Relaxed structures: Ti2TaMoCo12

Hydrostatic pressure was applied to Ti2TaMoCo12. The atoms and the lattice relaxed at each pressure.

Ti2TaMoCo12 (Fmm2), spin-polarized, relaxed in PBEsol (VASP):
{"group": "Fmm2", "cell": {"a": 8.068, "b": 10.064, "c": 8.899}, "sites": [["Co", "8c", 0, 0.1247, 0.0937], ["Co", "8c", 0, 0.1259, 0.5909], ["Co", "8c", 0, 0.2485, 0.3278], ["Co", "8d", 0.2469, 0, 0.5171], ["Co", "16e", 0.2474, 0.1274, 0.25], ["Mo", "4a", 0, 0, 0.3452], ["Ta", "4a", 0, 0, 0.8452], ["Ti", "8b", 0.25, 0.25, 0.4953]]}

Ti2TaMoCo12 (Fmm2), at 2.5 GPa, spin-polarized, relaxed in PBEsol (VASP):
{"group": "Fmm2", "cell": {"a": 8.04, "b": 10.035, "c": 8.86}, "sites": [["Co", "8c", 0, 0.1247, 0.0934], ["Co", "8c", 0, 0.1258, 0.5906], ["Co", "8c", 0, 0.2485, 0.3279], ["Co", "8d", 0.2471, 0, 0.5171], ["Co", "16e", 0.2475, 0.1275, 0.2501], ["Mo", "4a", 0, 0, 0.3447], ["Ta", "4a", 0, 0, 0.8447], ["Ti", "8b", 0.25, 0.25, 0.4958]]}
